Relaxed structures from a DFT study of Cl on O's site in amorphous In-Ga-Zn oxide (In:Ga:Zn = 1:1:4)

They can include metastable forms and reference structures, such as a clean host or a free molecule. Learned potentials proposed many of the starting structures, and made any amorphous part.

A periodic cell (Ga12In12O84Zn48), relaxed in r2SCAN:
156
Lattice="12.5209 0 0 0 12.5209 0 0 0 12.5209" pbc="T T T"
O 5.976 4.444 0.088
Ga 7.523 7.634 0.227
Zn 11.96 8.05 0.165
O 8.733 9.002 0.216
Zn 7.747 10.626 0.165
Zn 11.189 2.076 0.259
O 3.064 3.645 0.453
O 5.871 8.388 0.544
O 5.284 1.064 0.644
In 9.869 5.283 0.607
Ga 3.683 1.918 0.782
O 8.438 3.771 0.909
In 2.128 9.463 1.03
O 0.407 2.676 1.135
In 1.085 0.538 1.294
O 0.823 5.443 1.264
O 8.184 6.488 1.549
O 12.463 8.579 1.932
O 7.455 11.287 1.949
O 10.449 1.746 2.043
In 6.685 4.707 2.037
O 1.925 11.243 2.042
O 10.953 11.25 1.958
In 9.29 12.506 1.974
Zn 6.296 0.363 2.087
Ga 12.451 4.172 2.222
O 2.939 8.082 2.349
O 2.865 1.363 2.376
Zn 1.307 6.927 2.411
In 4.997 7.992 2.374
O 10.733 4.805 2.495
Zn 8.959 2.904 2.666
Ga 11.321 9.714 2.827
O 7.868 1.225 2.943
O 5.301 6.056 2.89
O 5.135 3.407 3.178
Zn 8.393 7.502 3.174
Zn 3.261 12.003 3.184
O 0.45 0.632 3.483
O 6.743 8.534 3.548
O 9.641 9.208 3.535
Zn 7.845 10.187 3.459
O 5.029 0.143 3.675
O 8.077 4.373 3.672
Zn 11.42 1.741 3.827
Zn 1.845 2.121 3.804
O 0.37 3.362 3.843
O 0.573 6.555 4.141
Ga 4.992 1.94 4.206
Zn 4.38 4.99 4.177
Zn 9.854 5.273 4.181
O 12.334 10.04 4.361
Ga 0.607 11.68 4.617
Zn 8.261 0.904 4.869
O 9.878 2.072 4.858
O 9.092 6.961 4.882
Zn 0.361 8.246 4.999
O 4.749 9.79 4.999
O 7.627 11.346 4.989
O 2.44 11.624 5.049
O 3.331 2.045 5.243
Zn 7.004 3.994 5.244
Zn 5.682 11.465 5.159
O 6.467 2.075 5.338
In 0.485 4.848 5.333
O 2.735 4.89 5.305
Zn 6.076 8.538 5.395
Zn 10.083 8.711 5.362
O 10.952 4.861 5.809
O 5.46 5.011 5.851
Zn 3.101 9.854 5.962
O 12.224 12.415 6.046
O 1.847 8.444 6.21
Zn 9.889 3.281 6.347
Zn 3.208 0.324 6.423
Ga 2.827 3.402 6.438
Zn 2.538 6.627 6.411
O 11.464 7.986 6.41
Zn 8.301 6.321 6.508
O 8.228 4.4 6.693
O 5.13 0.061 6.768
O 0.963 3.092 6.765
O 8.195 0.607 6.908
O 6.769 7.59 6.879
Zn 8.187 11.134 6.877
Ga 6.473 1.315 7.047
O 9.972 10.293 7.029
Zn 0.4 1.303 7.315
O 0.907 5.842 7.269
Ga 5.515 6.159 7.254
O 4.03 7.156 7.432
Ga 11.528 11.314 7.384
In 11.224 6.192 7.499
Zn 0.705 8.373 7.902
O 3.49 10.435 7.85
O 2.194 0.71 8.031
O 9.263 6.76 8.142
O 0.289 10.278 8.095
O 6.736 10.568 8.071
O 9.786 2.735 8.209
O 3.235 3.668 8.186
Zn 9.659 0.85 8.257
Zn 10.134 8.717 8.346
O 6.335 2.506 8.357
O 11.619 0.358 8.527
Zn 7.926 3.57 8.452
Zn 5.023 11.475 8.485
Zn 6.895 8.654 8.595
Zn 1.893 11.291 8.556
Zn 3.715 8.637 8.681
In 1.169 4.311 8.785
O 6.113 5.487 8.871
Zn 5.058 3.808 8.976
O 11.603 4.837 9.066
O 11.69 7.736 9.103
O 1.976 8.376 9.458
O 8.637 9.048 9.573
O 9.019 12.155 9.566
Zn 8.312 6.105 9.662
O 5.339 8.549 9.801
Zn 7.738 10.806 9.797
In 2.945 1.695 9.911
O 4.358 0.046 10.021
In 10.459 3.488 10.092
O 1.064 2.657 10.202
O 8.494 4.249 10.246
Zn 12.388 0.434 10.405
O 1.316 11.494 10.404
Zn 11.897 6.32 10.454
Zn 5.581 6.692 10.47
Zn 0.67 9.574 10.47
O 4.387 3.069 10.618
O 1.184 5.499 10.62
Zn 2.337 7.088 10.908
O 10.508 1.628 10.958
Ga 8.938 0.664 11.062
O 7.39 6.799 11.145
Zn 9.755 8.655 11.129
O 7.396 1.582 11.226
O 3.955 6.103 11.231
Zn 5.801 0.486 11.333
O 6.504 11.057 11.282
O 11.434 9.635 11.449
Zn 3.018 11.711 11.396
Zn 5.228 9.528 11.538
Zn 7.401 3.417 11.77
Ga 4.311 4.438 11.893
O 10.627 6.864 11.874
O 11.261 4.067 12.005
O 2.572 0.964 12.118
In 1.081 3.994 12.103
O 1.282 8.289 12.057
O 3.619 10.185 12.285
O 12.187 0.249 12.36
O 9.245 12.009 12.444
Zn 11.089 11.174 12.488

A periodic cell (ClGa12In12O83Zn48, charge +1), relaxed in r2SCAN:
156
Lattice="12.5209 0 0 0 12.5209 0 0 0 12.5209" pbc="T T T"
Zn 11.094 11.137 0.034
O 5.956 4.396 0.071
Ga 7.571 7.662 0.205
Zn 12.001 8.033 0.176
O 8.8 9.014 0.194
Zn 7.741 10.599 0.165
Zn 11.15 2.034 0.254
O 3.048 3.61 0.439
O 5.266 1.037 0.633
In 9.86 5.275 0.587
O 5.943 8.462 0.554
Ga 3.675 1.896 0.79
O 8.414 3.788 0.905
O 0.372 2.599 1.128
In 2.021 9.479 1.124
O 0.866 5.247 1.197
In 1.069 0.518 1.312
O 8.189 6.503 1.537
Zn 1.947 6.677 1.598
O 12.426 8.993 1.751
In 9.204 0.056 1.927
O 7.423 11.288 1.938
O 10.395 1.799 2.035
In 6.665 4.723 2.009
O 10.89 11.411 2.018
Zn 6.255 0.347 2.086
O 1.95 11.275 2.1
Ga 12.407 4.089 2.199
O 3.041 8.058 2.32
O 2.871 1.375 2.394
In 5.088 8.048 2.382
O 10.723 4.795 2.476
Zn 8.909 2.93 2.676
Ga 11.269 9.858 2.833
O 7.801 1.257 2.943
O 5.284 6.077 2.853
O 5.124 3.44 3.182
Zn 8.412 7.512 3.154
Zn 3.281 12.025 3.216
O 0.444 0.668 3.503
O 9.639 9.225 3.528
Zn 7.861 10.221 3.459
O 6.781 8.553 3.581
O 5.033 0.154 3.702
O 8.035 4.4 3.677
Zn 11.369 1.702 3.803
Zn 1.846 2.145 3.797
O 0.349 3.357 3.844
Cl 0.345 6.719 3.812
Ga 4.998 1.961 4.191
Zn 4.357 5.029 4.15
Zn 9.815 5.262 4.162
O 12.281 10.156 4.377
Ga 0.63 11.747 4.646
O 9.844 2.071 4.842
Zn 8.227 0.902 4.863
O 9.068 6.957 4.878
O 4.745 9.78 4.998
O 7.624 11.355 4.998
O 2.453 11.632 5.086
O 3.341 2.087 5.237
Zn 6.935 4.021 5.241
Zn 0.312 8.536 5.212
Zn 5.682 11.46 5.173
O 2.653 4.937 5.255
Zn 10.022 8.696 5.35
O 6.447 2.091 5.351
In 0.428 4.696 5.433
Zn 6.087 8.548 5.414
O 10.906 4.853 5.809
O 5.353 4.997 5.881
Zn 3.13 9.86 6.004
O 12.264 12.418 6.105
Zn 9.812 3.268 6.333
O 1.849 8.444 6.293
Zn 3.232 0.377 6.408
Ga 2.891 3.465 6.414
Zn 2.527 6.605 6.44
O 11.389 8.011 6.446
Zn 8.256 6.319 6.501
O 8.171 4.4 6.686
O 5.128 0.045 6.786
O 1.006 3.08 6.786
O 8.178 0.616 6.906
O 6.714 7.566 6.899
Zn 8.181 11.146 6.896
O 9.97 10.318 7.043
Ga 6.458 1.317 7.053
O 0.855 5.85 7.24
Ga 5.455 6.152 7.294
Zn 0.408 1.304 7.357
Ga 11.517 11.326 7.423
In 11.179 6.178 7.512
O 3.955 7.123 7.544
O 3.484 10.396 7.889
O 2.226 0.74 8.02
Zn 0.724 8.306 8.001
O 3.237 3.806 8.148
O 9.23 6.751 8.13
O 6.731 10.537 8.075
O 9.751 2.741 8.199
O 0.274 10.256 8.157
Zn 9.64 0.854 8.25
Zn 10.111 8.706 8.311
O 6.307 2.496 8.372
O 11.601 0.371 8.541
Zn 7.89 3.571 8.455
Zn 1.917 11.336 8.516
Zn 5.028 11.448 8.499
Zn 6.872 8.633 8.625
In 1.179 4.289 8.777
Zn 3.666 8.63 8.778
O 6.105 5.478 8.891
Zn 5.033 3.799 8.979
O 11.607 4.807 9.052
O 11.672 7.701 9.111
O 9 12.133 9.538
O 1.911 8.442 9.625
O 8.648 9.028 9.58
Zn 8.274 6.093 9.65
O 5.317 8.533 9.837
Zn 7.731 10.775 9.812
In 2.925 1.607 9.956
O 4.35 12.51 10.047
In 10.433 3.479 10.081
O 1.029 2.578 10.178
O 8.477 4.241 10.246
Zn 0.512 9.77 10.256
O 1.323 11.607 10.345
Zn 12.383 0.525 10.424
Zn 11.912 6.269 10.467
Zn 5.574 6.676 10.508
O 4.328 3.037 10.589
O 1.2 5.433 10.595
O 10.501 1.612 10.944
Zn 2.321 7.05 10.932
Ga 8.938 0.63 11.04
Zn 9.815 8.642 11.107
O 7.401 1.553 11.235
O 7.391 6.789 11.154
Zn 5.807 0.454 11.334
O 3.954 6.084 11.274
O 6.484 11.026 11.289
O 11.52 9.625 11.445
Zn 2.989 11.666 11.422
Zn 5.171 9.531 11.569
Zn 7.398 3.39 11.766
Ga 4.296 4.394 11.873
O 10.666 6.859 11.884
In 1.062 3.868 12.047
O 11.251 4.045 11.99
O 2.559 0.932 12.138
O 3.48 10.082 12.257
O 12.179 0.214 12.368
O 9.242 11.978 12.422
O 1.428 7.791 12.493

A periodic cell (ClGa12In12O83Zn48, charge +1), relaxed in HSE06:
156
Lattice="12.5209 0 0 0 12.5209 0 0 0 12.5209" pbc="T T T"
O 1.435 7.797 0.005
Zn 11.094 11.147 0.045
O 5.945 4.347 0.061
Ga 7.574 7.644 0.156
Zn 12.006 8.053 0.188
O 8.797 8.992 0.155
Zn 7.75 10.581 0.177
Zn 11.154 2.046 0.262
O 3.055 3.591 0.42
O 5.96 8.451 0.535
In 9.875 5.272 0.58
O 5.256 1.012 0.656
Ga 3.68 1.89 0.814
O 8.429 3.795 0.87
O 0.372 2.606 1.131
In 2.035 9.48 1.146
O 0.908 5.232 1.224
In 1.073 0.528 1.319
O 8.173 6.477 1.482
Zn 1.934 6.698 1.633
O 12.441 9.002 1.768
In 9.2 0.038 1.926
O 10.381 1.783 2.029
In 6.654 4.704 1.974
O 7.435 11.265 1.95
O 10.867 11.396 2.03
Zn 6.249 0.311 2.106
O 1.961 11.29 2.069
Ga 12.42 4.094 2.202
In 5.089 8.019 2.329
O 3.056 8.073 2.342
O 2.859 1.381 2.408
O 10.739 4.801 2.454
Zn 8.868 2.895 2.616
O 5.279 6.059 2.796
Ga 11.277 9.858 2.841
O 7.807 1.222 2.943
Zn 8.325 7.47 3.102
O 5.11 3.425 3.175
Zn 3.257 12.027 3.239
O 0.436 0.666 3.515
O 9.635 9.171 3.473
Zn 7.861 10.199 3.477
O 8.006 4.352 3.626
O 6.743 8.545 3.563
O 5.019 0.155 3.711
Zn 11.359 1.715 3.784
Zn 1.83 2.145 3.81
Cl 0.317 6.746 3.849
O 0.341 3.37 3.851
Zn 4.356 5.027 4.12
Zn 9.796 5.174 4.138
Ga 4.981 1.958 4.195
O 12.277 10.177 4.381
Ga 0.614 11.765 4.679
O 8.98 6.843 4.799
Zn 8.237 0.907 4.87
O 9.856 2.065 4.856
O 4.738 9.8 5.034
O 7.628 11.339 5.009
O 2.439 11.646 5.101
O 3.333 2.103 5.249
Zn 6.925 4.009 5.216
O 2.634 4.955 5.227
Zn 10.027 8.449 5.183
Zn 5.687 11.47 5.19
O 6.431 2.085 5.343
Zn 0.277 8.582 5.276
In 0.413 4.704 5.437
Zn 6.06 8.545 5.403
O 10.903 4.865 5.813
O 5.369 5.044 5.831
Zn 3.121 9.869 6.026
O 12.298 12.429 6.157
Zn 9.821 3.265 6.343
O 1.818 8.464 6.331
Zn 3.237 0.393 6.422
Ga 2.869 3.498 6.395
Zn 2.505 6.616 6.431
O 11.3 8.024 6.444
Zn 8.24 6.293 6.502
O 8.163 4.374 6.659
O 5.13 0.056 6.798
O 1.005 3.1 6.789
O 8.175 0.635 6.907
O 6.72 7.568 6.881
Zn 8.209 11.164 6.904
Ga 6.459 1.323 7.046
O 0.84 5.853 7.233
O 9.995 10.43 7.18
Ga 5.442 6.169 7.264
Zn 0.433 1.327 7.392
In 11.188 6.176 7.528
O 3.963 7.169 7.479
Ga 11.546 11.364 7.491
O 3.487 10.412 7.905
O 2.253 0.77 8.048
O 3.229 3.926 8.096
O 9.238 6.729 8.105
Zn 0.751 8.32 8.063
O 6.747 10.553 8.085
O 9.76 2.741 8.207
O 0.297 10.273 8.205
Zn 9.642 0.855 8.267
Zn 10.126 8.734 8.259
O 6.3 2.506 8.354
Zn 7.894 3.559 8.439
Zn 1.937 11.363 8.541
Zn 5.039 11.453 8.507
O 11.629 0.413 8.584
Zn 6.875 8.647 8.607
In 1.197 4.303 8.787
Zn 3.669 8.634 8.768
Zn 5.009 3.798 8.937
O 6.077 5.484 8.852
O 11.624 4.793 9.053
O 11.677 7.685 9.092
Zn 8.285 6.093 9.632
O 8.664 9.003 9.561
O 8.996 12.159 9.563
O 1.935 8.449 9.665
O 5.319 8.533 9.822
Zn 7.771 10.762 9.808
In 2.923 1.579 10.011
In 10.439 3.48 10.079
O 4.354 12.502 10.075
O 1.058 2.596 10.193
O 8.491 4.242 10.221
Zn 0.541 9.807 10.286
O 1.351 11.634 10.373
Zn 12.399 0.548 10.451
O 4.29 3.056 10.546
Zn 11.914 6.258 10.467
Zn 5.56 6.669 10.463
O 1.206 5.433 10.604
O 10.483 1.636 10.97
Zn 2.327 7.047 10.97
Ga 8.934 0.64 11.062
O 7.375 6.769 11.12
Zn 9.841 8.644 11.085
O 7.395 1.549 11.249
O 3.965 6.078 11.286
O 6.509 11.011 11.288
Zn 5.822 0.429 11.361
O 11.537 9.634 11.456
Zn 3.012 11.658 11.459
Zn 5.181 9.53 11.559
Zn 7.411 3.396 11.738
Ga 4.292 4.381 11.855
O 10.685 6.857 11.893
O 11.268 4.061 11.979
In 1.07 3.876 12.056
O 2.568 0.926 12.164
O 3.49 10.063 12.278
O 12.182 0.223 12.386
O 9.24 11.98 12.432

A periodic cell (Ga12In12O84Zn48), relaxed in HSE06:
156
Lattice="12.5209 0 0 0 12.5209 0 0 0 12.5209" pbc="T T T"
O 5.975 4.413 0.095
Ga 7.532 7.623 0.202
Zn 11.958 8.068 0.183
O 8.728 8.995 0.189
Zn 7.753 10.623 0.176
Zn 11.199 2.082 0.254
O 3.068 3.633 0.438
O 5.887 8.383 0.531
In 9.887 5.286 0.61
O 5.271 1.051 0.653
Ga 3.678 1.913 0.787
O 8.452 3.791 0.892
In 2.169 9.47 1.032
O 0.41 2.679 1.127
In 1.089 0.54 1.288
O 0.849 5.435 1.275
O 8.185 6.487 1.53
O 10.441 1.742 2.033
In 6.689 4.705 2.021
O 12.43 8.561 1.963
O 1.933 11.247 2.013
O 10.92 11.239 1.979
O 7.462 11.289 1.954
In 9.284 12.508 1.969
Zn 6.288 0.354 2.099
Ga 12.461 4.172 2.214
In 5.003 7.959 2.331
O 2.958 8.086 2.338
O 2.849 1.365 2.372
Zn 1.288 6.942 2.422
O 10.75 4.818 2.484
Zn 8.939 2.891 2.631
Ga 11.306 9.711 2.845
O 7.874 1.212 2.939
O 5.303 6.041 2.856
O 5.137 3.397 3.183
Zn 8.358 7.499 3.16
Zn 3.238 12.012 3.198
O 0.446 0.625 3.481
O 6.711 8.533 3.534
O 9.622 9.199 3.534
Zn 7.827 10.185 3.468
O 8.072 4.357 3.644
O 5.016 0.152 3.679
Zn 11.416 1.752 3.807
Zn 1.834 2.118 3.806
O 0.368 3.372 3.839
Ga 4.982 1.942 4.216
Zn 4.383 4.982 4.161
Zn 9.85 5.252 4.171
O 0.598 6.571 4.17
O 12.328 10.048 4.364
Ga 0.594 11.687 4.629
Zn 8.265 0.911 4.873
O 9.889 2.059 4.868
O 9.063 6.93 4.855
Zn 0.351 8.258 5.037
O 4.744 9.805 5.034
O 7.617 11.348 4.993
O 2.425 11.634 5.057
O 3.323 2.052 5.248
Zn 7 3.991 5.228
Zn 5.673 11.478 5.168
O 6.459 2.074 5.338
In 0.482 4.853 5.327
O 2.73 4.892 5.291
Zn 10.059 8.648 5.332
Zn 6.054 8.53 5.384
O 10.959 4.869 5.807
O 5.481 5.053 5.818
Zn 3.093 9.861 5.98
O 12.23 12.416 6.063
O 1.835 8.452 6.24
Zn 9.901 3.282 6.345
Zn 3.204 0.338 6.432
Ga 2.804 3.415 6.429
Zn 2.528 6.629 6.402
O 11.424 7.979 6.415
Zn 8.299 6.311 6.508
O 8.23 4.387 6.673
O 5.126 0.076 6.778
O 0.955 3.094 6.76
O 8.191 0.616 6.913
O 6.774 7.594 6.871
Zn 8.191 11.146 6.877
Ga 6.474 1.319 7.043
O 9.974 10.317 7.05
Ga 5.512 6.173 7.238
Zn 0.406 1.304 7.333
O 0.903 5.832 7.265
O 4.033 7.176 7.396
Ga 11.531 11.312 7.39
In 11.236 6.182 7.506
Zn 0.715 8.38 7.939
O 3.484 10.443 7.868
O 2.2 0.722 8.051
O 9.276 6.739 8.13
O 0.291 10.283 8.098
O 6.742 10.582 8.082
O 9.803 2.735 8.21
O 3.228 3.715 8.157
Zn 9.66 0.853 8.266
O 6.339 2.513 8.345
Zn 10.142 8.708 8.315
Zn 7.94 3.558 8.434
O 11.621 0.348 8.538
Zn 5.02 11.48 8.486
Zn 6.892 8.666 8.582
Zn 1.887 11.301 8.566
Zn 3.71 8.633 8.675
In 1.186 4.327 8.793
O 6.092 5.494 8.85
Zn 5.048 3.805 8.95
O 11.616 4.826 9.068
O 11.691 7.721 9.098
O 1.987 8.371 9.488
O 8.651 9.034 9.558
O 9.018 12.17 9.581
Zn 8.32 6.1 9.657
O 5.339 8.547 9.791
Zn 7.764 10.797 9.794
In 2.947 1.697 9.939
O 4.356 0.057 10.033
In 10.465 3.488 10.09
O 1.108 2.699 10.209
O 8.507 4.243 10.225
Zn 12.364 0.375 10.415
Zn 5.574 6.689 10.447
O 1.319 11.48 10.419
Zn 11.894 6.308 10.456
Zn 0.692 9.569 10.507
O 4.375 3.085 10.597
O 1.185 5.504 10.631
Zn 2.338 7.083 10.943
O 10.503 1.636 10.962
Ga 8.939 0.669 11.073
O 7.385 6.787 11.13
Zn 9.771 8.655 11.119
O 7.401 1.581 11.241
Zn 5.812 0.478 11.346
O 3.966 6.104 11.257
O 6.524 11.053 11.28
Zn 3.029 11.713 11.396
Zn 5.244 9.53 11.529
O 11.442 9.638 11.466
Zn 7.416 3.425 11.757
Ga 4.317 4.432 11.891
O 10.639 6.86 11.886
O 11.266 4.074 11.998
O 2.57 0.961 12.124
In 1.091 4 12.105
O 1.291 8.3 12.094
O 3.633 10.184 12.278
O 12.185 0.24 12.372
Zn 11.08 11.169 12.518
O 9.244 12.015 12.451

A periodic cell (ClGa12In12O83Zn48, charge -1), relaxed in r2SCAN:
156
Lattice="12.5209 0 0 0 12.5209 0 0 0 12.5209" pbc="T T T"
O 5.987 4.216 0
Zn 11.136 11.109 0.13
Zn 11.994 8.06 0.157
O 8.773 9.009 0.236
Zn 7.714 10.596 0.246
Zn 11.156 2.04 0.285
Ga 7.522 7.671 0.288
O 3.047 3.575 0.461
In 9.898 5.279 0.61
O 5.249 0.984 0.654
O 5.925 8.511 0.656
Ga 3.658 1.853 0.784
O 8.466 3.768 0.874
In 2.017 9.516 1.088
O 0.378 2.614 1.169
O 0.88 5.25 1.179
In 1.066 0.544 1.385
O 8.247 6.508 1.572
Zn 1.94 6.698 1.572
O 12.424 9.107 1.678
In 6.747 4.708 1.905
In 9.238 0.045 2.012
O 7.457 11.296 2.022
Zn 6.282 0.359 2.115
O 10.42 1.8 2.076
O 2.005 11.313 2.109
O 10.948 11.438 2.131
O 5.114 5.912 2.188
O 2.991 8.099 2.247
Ga 12.471 4.122 2.256
O 2.9 1.436 2.45
O 10.755 4.779 2.489
In 5.031 7.931 2.518
Zn 8.947 2.952 2.703
Ga 11.355 9.863 2.922
O 7.818 1.296 2.955
Zn 8.488 7.527 3.209
Zn 3.301 12.069 3.271
O 5.327 3.57 3.415
Zn 7.847 10.178 3.545
O 0.485 0.716 3.573
O 6.834 8.511 3.583
O 9.723 9.235 3.603
O 5.062 0.215 3.729
O 8.073 4.457 3.664
Zn 11.412 1.768 3.849
Cl 0.314 6.777 3.824
Zn 1.912 2.224 3.896
O 0.389 3.409 3.909
Zn 4.393 5.278 3.906
Zn 9.88 5.276 4.188
Ga 5.043 1.998 4.251
O 12.439 10.096 4.435
O 4.505 7.125 4.576
Ga 0.639 11.772 4.697
Zn 8.255 0.908 4.906
O 9.857 2.082 4.87
O 9.171 6.976 4.941
O 7.673 11.412 5.017
O 4.764 9.941 5.066
O 2.464 11.763 5.135
Zn 6.912 3.988 5.177
O 2.664 5.055 5.162
Zn 5.725 11.537 5.239
O 3.432 2.25 5.302
Zn 5.825 8.374 5.326
O 6.517 2.043 5.411
Zn 0.825 8.594 5.365
Zn 10.262 8.649 5.38
In 0.568 4.739 5.563
Zn 2.93 7.215 5.728
O 10.962 4.862 5.801
Zn 3.039 9.867 5.887
O 12.196 12.38 6.133
O 5.239 4.703 6.169
Ga 3.533 3.9 6.317
Zn 9.891 3.294 6.36
O 11.69 7.997 6.42
Zn 3.216 0.567 6.451
Zn 8.201 6.349 6.485
O 8.162 4.416 6.629
O 5.105 0.111 6.849
O 6.62 7.502 6.908
Zn 8.187 11.099 6.909
O 8.189 0.567 6.99
O 0.649 3.126 6.964
Ga 6.492 1.314 7.135
O 9.972 10.217 7.082
O 0.821 5.981 7.344
Zn 0.299 1.32 7.386
Ga 5.342 6.16 7.354
Ga 11.54 11.226 7.444
In 11.148 6.176 7.49
O 3.786 7.074 7.489
O 3.438 10.325 7.829
O 2.144 0.698 8.042
Zn 0.685 8.019 7.999
O 3.22 3.734 8.099
O 9.197 6.762 8.119
O 0.325 10.118 8.077
O 6.708 10.531 8.091
O 9.739 2.699 8.202
Zn 9.647 0.799 8.313
O 6.338 2.516 8.436
Zn 7.905 3.617 8.407
Zn 10.026 8.688 8.401
Zn 1.89 11.286 8.48
Zn 4.958 11.408 8.455
O 11.574 0.249 8.589
Zn 6.784 8.617 8.587
In 1.153 4.276 8.709
Zn 3.61 8.572 8.742
O 6.037 5.499 8.944
Zn 5.007 3.789 9.016
O 11.534 4.84 9.081
O 11.572 7.731 9.192
O 1.855 8.347 9.574
O 8.543 8.969 9.639
O 9.007 12.048 9.599
Zn 8.255 6.136 9.694
O 5.257 8.514 9.844
Zn 7.67 10.744 9.845
In 2.881 1.604 9.909
O 4.324 12.498 10.029
In 10.436 3.446 10.078
O 0.986 2.545 10.207
O 8.487 4.256 10.212
Zn 0.437 9.678 10.172
O 1.269 11.53 10.319
Zn 12.386 0.479 10.464
Zn 11.881 6.238 10.479
O 4.253 3.019 10.591
O 1.177 5.389 10.577
Zn 5.556 6.677 10.563
Zn 2.296 6.996 10.928
O 10.49 1.584 10.971
Ga 8.958 0.552 11.096
O 7.364 6.753 11.243
Zn 9.777 8.648 11.152
Zn 5.78 0.417 11.342
O 7.413 1.472 11.257
O 3.937 6.051 11.308
O 6.465 11.001 11.348
O 11.473 9.647 11.434
Zn 2.937 11.662 11.375
Zn 5.157 9.489 11.626
Zn 7.46 3.33 11.699
Ga 4.301 4.367 11.909
O 10.661 6.859 11.914
In 1.06 3.841 12.043
O 11.25 4.021 11.992
O 2.528 0.901 12.156
O 3.433 10.069 12.178
O 12.187 0.208 12.422
O 1.394 7.806 12.446
O 9.268 11.945 12.509

A periodic cell (ClGa12In12O83Zn48, charge -1), relaxed in HSE06:
156
Lattice="12.5209 0 0 0 12.5209 0 0 0 12.5209" pbc="T T T"
O 5.978 4.192 0.012
Zn 11.131 11.122 0.127
Zn 11.999 8.08 0.164
O 8.765 8.998 0.212
Zn 11.162 2.05 0.282
Ga 7.521 7.662 0.267
Zn 7.719 10.589 0.255
O 3.051 3.559 0.44
In 9.914 5.281 0.615
O 5.241 0.973 0.666
O 5.931 8.5 0.654
Ga 3.657 1.845 0.79
O 8.474 3.787 0.858
In 2.03 9.515 1.101
O 0.379 2.617 1.17
O 0.909 5.234 1.193
In 1.068 0.549 1.381
O 8.249 6.505 1.55
Zn 1.928 6.712 1.587
O 12.438 9.114 1.692
In 6.76 4.714 1.888
In 9.235 0.046 1.998
O 7.469 11.295 2.026
Zn 6.279 0.347 2.128
O 10.412 1.796 2.067
O 2.012 11.325 2.079
O 10.922 11.43 2.127
O 5.149 5.913 2.195
O 3.007 8.107 2.246
Ga 12.48 4.124 2.258
O 2.888 1.441 2.448
O 10.77 4.788 2.479
In 5.037 7.921 2.502
Zn 8.928 2.937 2.671
O 7.829 1.279 2.95
Ga 11.358 9.873 2.921
Zn 8.461 7.528 3.187
Zn 3.282 12.079 3.276
O 5.329 3.564 3.423
O 0.478 0.71 3.571
O 8.071 4.44 3.638
O 6.823 8.522 3.57
O 9.729 9.222 3.587
Zn 7.852 10.181 3.553
O 5.051 0.225 3.73
Zn 11.407 1.775 3.831
Cl 0.308 6.773 3.836
Zn 1.902 2.223 3.895
O 0.384 3.413 3.913
Zn 4.42 5.28 3.91
Zn 9.88 5.251 4.181
Ga 5.033 2.001 4.26
O 12.429 10.117 4.432
O 4.498 7.129 4.555
Ga 0.634 11.783 4.711
Zn 8.259 0.908 4.909
O 9.867 2.067 4.883
O 9.146 6.945 4.904
O 7.671 11.413 5.025
O 4.767 9.95 5.089
O 2.458 11.78 5.137
Zn 6.912 3.972 5.159
O 2.64 5.056 5.157
Zn 5.723 11.548 5.241
O 3.426 2.26 5.306
Zn 5.811 8.372 5.312
Zn 10.267 8.567 5.325
O 6.511 2.034 5.407
Zn 0.791 8.608 5.373
In 0.557 4.728 5.578
Zn 2.923 7.187 5.71
O 10.962 4.866 5.81
Zn 3.047 9.885 5.907
O 5.228 4.72 6.144
O 12.219 12.379 6.16
Ga 3.526 3.917 6.303
Zn 9.889 3.292 6.363
O 11.656 7.993 6.436
Zn 3.22 0.578 6.462
Zn 8.203 6.343 6.481
O 8.155 4.41 6.61
O 5.106 0.12 6.856
O 6.622 7.5 6.896
Zn 8.197 11.113 6.917
O 8.187 0.577 6.995
O 0.641 3.132 6.98
Ga 6.495 1.315 7.13
O 9.978 10.254 7.12
O 0.808 5.974 7.35
Ga 5.339 6.169 7.338
Zn 0.314 1.321 7.41
In 11.154 6.163 7.508
O 3.794 7.093 7.467
Ga 11.545 11.233 7.464
O 3.435 10.337 7.847
Zn 0.687 8.004 8.027
O 2.159 0.711 8.063
O 3.209 3.779 8.078
O 9.208 6.748 8.105
O 0.323 10.119 8.094
O 6.715 10.541 8.101
O 9.738 2.704 8.209
Zn 9.649 0.806 8.323
O 6.332 2.525 8.415
Zn 7.905 3.614 8.395
Zn 10.04 8.685 8.373
Zn 1.885 11.297 8.489
Zn 4.961 11.414 8.461
O 11.578 0.255 8.603
Zn 6.777 8.627 8.575
In 1.157 4.274 8.715
Zn 3.605 8.574 8.738
O 6.022 5.502 8.922
Zn 4.991 3.788 8.989
O 11.538 4.824 9.089
O 11.567 7.71 9.196
O 1.861 8.339 9.591
O 8.557 8.953 9.624
O 8.996 12.067 9.609
Zn 8.259 6.138 9.688
O 5.254 8.514 9.838
Zn 7.692 10.73 9.846
In 2.884 1.591 9.944
O 4.322 12.498 10.047
In 10.426 3.45 10.082
O 1.008 2.547 10.22
O 8.488 4.258 10.198
Zn 0.448 9.685 10.178
O 1.274 11.533 10.33
Zn 12.396 0.486 10.471
Zn 11.88 6.22 10.489
Zn 5.545 6.674 10.537
O 4.243 3.027 10.57
O 1.178 5.374 10.582
Zn 2.294 6.984 10.947
O 10.476 1.6 10.977
Ga 8.951 0.563 11.101
Zn 9.789 8.642 11.144
O 7.353 6.749 11.227
O 7.41 1.477 11.266
O 3.943 6.039 11.311
O 6.479 10.993 11.349
Zn 5.789 0.405 11.36
O 11.479 9.65 11.44
Zn 2.942 11.653 11.384
Zn 5.16 9.49 11.63
Zn 7.46 3.339 11.691
Ga 4.304 4.355 11.899
O 10.675 6.854 11.932
In 1.066 3.841 12.048
O 11.253 4.029 11.987
O 2.53 0.895 12.164
O 3.433 10.061 12.191
O 12.189 0.218 12.429
O 1.398 7.809 12.464
O 9.263 11.954 12.508
